Relaxed structures: F-43m ZnTe(110) on R-3m KNdTe2(10-11)

6 cells of ZnTe(110) on 4 of KNdTe2(10-11), with [1-10] along [01-1-1]; the film is strained by +0.3% and −4.1% in the plane and +1.7% along its normal. The learned potential PET-MAD placed the film on the substrate, for up to three pairs of terminations. DFT then relaxed up to 6 Å on each side of the interface, with the rest of the substrate held and the rest of the film rigid, and the same atoms of each slab alone.

The interface (24 K, 24 Nd, 102 Te and 54 Zn atoms), relaxed in r2SCAN+rVV10:
204
Lattice="-2.2978 8.223 0 -16.0846 -8.223 0 0 0 57.6" pbc="T T F"
K -13.81 -3.706 6.934
K -6.917 4.517 6.934
Te -11.511 -1.379 7.713
Te -16.067 -1.324 7.684
Te -6.876 -1.324 7.684
Te -4.617 6.844 7.713
Nd -16.107 -7.927 8.935
Nd -9.213 0.296 8.935
Nd -13.771 0.348 8.989
Nd -4.58 0.348 8.989
Te -13.809 -5.757 9.806
Te -6.915 2.466 9.806
Te -11.476 2.413 9.861
Te -2.284 2.413 9.861
K -16.12 -3.273 10.719
K -11.456 -3.289 10.729
K -6.929 -3.273 10.719
K -4.563 4.934 10.729
Te -13.798 -0.856 11.871
Te -4.607 -0.856 11.871
Te -9.186 -0.846 11.861
Te -2.293 7.377 11.861
Nd -13.787 -7.001 12.843
Nd -11.489 1.222 12.843
Nd -6.893 1.222 12.843
Nd -2.298 1.222 12.843
Te -16.085 -5.038 13.866
Te -11.489 -5.038 13.866
Te -9.191 3.185 13.866
Te -4.596 3.185 13.866
K -13.787 -2.568 14.807
K -9.191 -2.568 14.807
K -6.893 5.655 14.807
K -2.298 5.655 14.807
Te -16.085 -0.098 15.747
Te -11.489 -0.098 15.747
Te -6.893 -0.098 15.747
Te -2.298 -0.098 15.747
Nd -16.085 -6.359 16.771
Nd -13.787 1.864 16.771
Nd -9.191 1.864 16.771
Nd -4.596 1.864 16.771
Te -13.787 -4.396 17.794
Te -9.191 -4.396 17.794
Te -6.893 3.827 17.794
Te -2.298 3.827 17.794
K -16.085 -1.926 18.735
K -11.489 -1.926 18.735
K -6.893 -1.926 18.735
K -4.596 6.297 18.735
Te -16.085 -7.679 19.675
Te -13.787 0.544 19.675
Te -9.191 0.544 19.675
Te -4.596 0.544 19.675
Nd -13.787 -5.717 20.698
Nd -11.489 2.506 20.698
Nd -6.893 2.506 20.698
Nd -2.298 2.506 20.698
Te -16.085 -3.754 21.722
Te -11.489 -3.754 21.722
Te -9.191 4.469 21.722
Te -4.596 4.469 21.722
K -13.787 -1.284 22.662
K -9.191 -1.284 22.662
K -4.596 -1.284 22.662
K -2.298 6.939 22.662
Te -13.787 -7.037 23.603
Te -11.489 1.186 23.603
Te -6.893 1.186 23.603
Te -2.298 1.186 23.603
Nd -16.085 -5.075 24.626
Nd -11.489 -5.075 24.626
Nd -9.191 3.148 24.626
Nd -4.596 3.148 24.626
Te -6.895 5.18 25.492
Te -2.301 5.174 25.54
Te -9.205 -3.049 25.589
Te -13.761 -3.046 25.659
K -6.889 -0.532 26.617
K -2.289 -0.518 26.622
K -16.161 -0.575 26.713
K -11.411 -0.59 26.776
Te -13.758 1.913 27.539
Te -16.119 -6.279 27.58
Te -9.168 1.911 27.582
Te -4.601 1.931 27.605
Nd -6.901 4.073 28.334
Nd -9.073 -4.246 28.407
Nd -2.343 4.082 28.404
Nd -13.851 -4.307 28.467
Te -6.885 -2.419 29.433
Te -4.67 5.832 29.424
Te -16.099 -2.58 29.631
Te -11.385 -2.876 30.07
K -13.83 -0.139 30.228
K -4.683 -0.08 30.565
Te -12.517 -6.006 32.735
Zn -11.707 -3.482 32.707
Te -7.945 -0.559 32.713
Te -9.11 3.473 32.73
Te -2.055 0.806 32.763
Te -3.289 4.822 32.803
Te -13.775 -1.911 33.024
Zn -6.251 -2.358 33.436
Zn -2.658 7.203 33.453
Zn -13.133 0.478 33.64
Zn -7.39 1.784 33.585
Zn -1.492 3.191 33.563
Te -10.152 -3.277 34.967
Zn -9.174 -0.867 35.043
Zn -3.412 0.51 35.019
Zn -13.703 -6.302 35.051
Te -4.336 -1.936 35.134
Zn -10.364 3.347 35.055
Zn -4.563 4.629 35.079
Te -16.974 -0.51 35.24
Te -11.18 0.867 35.235
Te -5.459 2.179 35.215
Te -15.755 -4.664 35.29
Zn -14.957 -2.188 35.277
Te -12.369 -6.007 37.323
Zn -11.433 -3.568 37.268
Te -7.808 -0.558 37.308
Te -2.09 0.815 37.31
Te -8.954 3.588 37.309
Te -3.204 4.945 37.332
Zn -5.753 -2.194 37.358
Te -13.481 -1.907 37.401
Zn -12.651 0.553 37.379
Zn -6.939 1.896 37.385
Zn -1.193 3.254 37.399
Zn -2.346 7.405 37.392
Zn -13.794 -6.314 39.537
Te -15.821 -4.649 39.537
Te -10.077 -3.278 39.537
Zn -14.943 -2.203 39.537
Te -4.332 -1.908 39.537
Zn -9.198 -0.832 39.537
Te -16.97 -0.537 39.537
Zn -3.454 0.538 39.537
Te -11.226 0.833 39.537
Te -5.481 2.204 39.537
Zn -10.347 3.279 39.537
Zn -4.603 4.65 39.537
Te -12.374 -6.019 41.726
Zn -11.496 -3.573 41.726
Zn -5.752 -2.203 41.726
Te -13.523 -1.908 41.726
Te -7.779 -0.537 41.726
Zn -12.645 0.538 41.726
Te -2.034 0.833 41.726
Zn -6.901 1.909 41.726
Zn -1.156 3.279 41.726
Te -8.928 3.574 41.726
Te -3.183 4.945 41.726
Zn -2.305 7.391 41.726
Zn -13.794 -6.314 43.915
Te -15.821 -4.649 43.915
Te -10.077 -3.278 43.915
Zn -14.943 -2.203 43.915
Te -4.332 -1.908 43.915
Zn -9.198 -0.832 43.915
Te -16.97 -0.537 43.915
Zn -3.454 0.538 43.915
Te -11.226 0.833 43.915
Te -5.481 2.204 43.915
Zn -10.347 3.279 43.915
Zn -4.603 4.65 43.915
Te -12.391 -6.022 46.12
Zn -11.506 -3.574 46.069
Zn -5.761 -2.204 46.069
Te -13.54 -1.91 46.12
Te -7.795 -0.54 46.12
Zn -12.655 0.537 46.069
Te -2.051 0.831 46.12
Zn -6.91 1.908 46.069
Zn -1.166 3.278 46.069
Te -8.944 3.572 46.12
Te -3.2 4.942 46.12
Zn -2.315 7.39 46.069
Te -15.812 -4.639 48.245
Te -10.067 -3.269 48.245
Te -4.323 -1.899 48.245
Te -16.961 -0.528 48.245
Te -11.216 0.842 48.245
Te -5.472 2.213 48.245
Zn -13.765 -6.304 48.379
Zn -14.914 -2.192 48.379
Zn -9.169 -0.822 48.379
Zn -3.425 0.549 48.379
Zn -10.318 3.289 48.379
Zn -4.574 4.66 48.379
Zn -11.954 -3.673 49.944
Zn -6.209 -2.303 49.944
Zn -13.103 0.438 49.944
Zn -7.358 1.809 49.944
Zn -1.614 3.179 49.944
Zn -2.763 7.291 49.944
Te -12.546 -6.053 50.689
Te -13.695 -1.941 50.689
Te -7.95 -0.571 50.689
Te -2.206 0.8 50.689
Te -9.099 3.541 50.689
Te -3.354 4.911 50.689

The strained slab of F-43m ZnTe(110) alone (54 Te and 54 Zn atoms), relaxed in r2SCAN+rVV10:
108
Lattice="-2.2978 8.223 0 -16.0846 -8.223 0 0 0 32" pbc="T T F"
Te -12.546 -6.045 7.036
Te -13.695 -1.934 7.034
Te -7.951 -0.563 7.037
Te -2.207 0.807 7.037
Te -9.1 3.547 7.037
Te -3.354 4.918 7.038
Zn -11.955 -3.666 7.785
Zn -6.212 -2.297 7.786
Zn -13.104 0.445 7.786
Zn -7.361 1.815 7.785
Zn -1.615 3.185 7.785
Zn -2.765 7.297 7.787
Zn -13.764 -6.298 9.349
Zn -14.913 -2.186 9.349
Zn -9.17 -0.816 9.349
Zn -3.424 0.555 9.349
Zn -10.318 3.296 9.349
Zn -4.573 4.666 9.35
Te -15.812 -4.634 9.484
Te -10.068 -3.264 9.484
Te -4.323 -1.893 9.484
Te -16.961 -0.523 9.485
Te -11.217 0.848 9.485
Te -5.472 2.218 9.484
Te -12.389 -6.013 11.606
Te -13.538 -1.902 11.607
Te -7.793 -0.531 11.606
Te -2.049 0.839 11.606
Te -8.942 3.58 11.606
Te -3.197 4.952 11.607
Zn -11.505 -3.566 11.66
Zn -5.761 -2.196 11.66
Zn -12.654 0.545 11.66
Zn -6.909 1.915 11.659
Zn -1.165 3.286 11.659
Zn -2.314 7.398 11.659
Zn -13.788 -6.306 13.814
Te -15.815 -4.64 13.814
Te -10.071 -3.27 13.814
Zn -14.937 -2.194 13.814
Te -4.326 -1.899 13.814
Zn -9.193 -0.824 13.814
Te -16.964 -0.529 13.814
Zn -3.448 0.547 13.814
Te -11.22 0.842 13.814
Te -5.475 2.212 13.814
Zn -10.342 3.288 13.814
Zn -4.597 4.658 13.814
Te -12.369 -6.011 16.003
Zn -11.491 -3.565 16.003
Zn -5.746 -2.194 16.003
Te -13.518 -1.899 16.003
Te -7.773 -0.529 16.003
Zn -12.639 0.547 16.003
Te -2.029 0.842 16.003
Zn -6.895 1.917 16.003
Zn -1.15 3.288 16.003
Te -8.922 3.583 16.003
Te -3.177 4.953 16.003
Zn -2.299 7.399 16.003
Zn -13.788 -6.306 18.192
Te -15.815 -4.64 18.192
Te -10.071 -3.27 18.192
Zn -14.937 -2.194 18.192
Te -4.326 -1.899 18.192
Zn -9.193 -0.824 18.192
Te -16.964 -0.529 18.192
Zn -3.448 0.547 18.192
Te -11.22 0.842 18.192
Te -5.475 2.212 18.192
Zn -10.342 3.288 18.192
Zn -4.597 4.658 18.192
Zn -11.5 -3.566 20.346
Zn -5.756 -2.195 20.346
Zn -12.649 0.546 20.346
Zn -6.905 1.916 20.346
Zn -1.16 3.287 20.346
Zn -2.309 7.398 20.346
Te -12.385 -6.013 20.397
Te -13.534 -1.902 20.397
Te -7.789 -0.531 20.397
Te -2.045 0.839 20.397
Te -8.938 3.58 20.397
Te -3.194 4.951 20.397
Te -15.806 -4.631 22.522
Te -10.062 -3.26 22.522
Te -4.317 -1.89 22.522
Te -16.955 -0.52 22.522
Te -11.21 0.851 22.522
Te -5.466 2.221 22.522
Zn -13.759 -6.295 22.656
Zn -14.908 -2.184 22.656
Zn -9.164 -0.813 22.656
Zn -3.419 0.557 22.656
Zn -10.312 3.298 22.656
Zn -4.568 4.669 22.656
Zn -11.948 -3.665 24.221
Zn -6.204 -2.294 24.221
Zn -13.097 0.447 24.221
Zn -7.353 1.817 24.221
Zn -1.608 3.188 24.221
Zn -2.757 7.299 24.221
Te -12.54 -6.044 24.966
Te -13.689 -1.933 24.966
Te -7.944 -0.562 24.966
Te -2.2 0.808 24.966
Te -9.093 3.549 24.966
Te -3.349 4.92 24.966
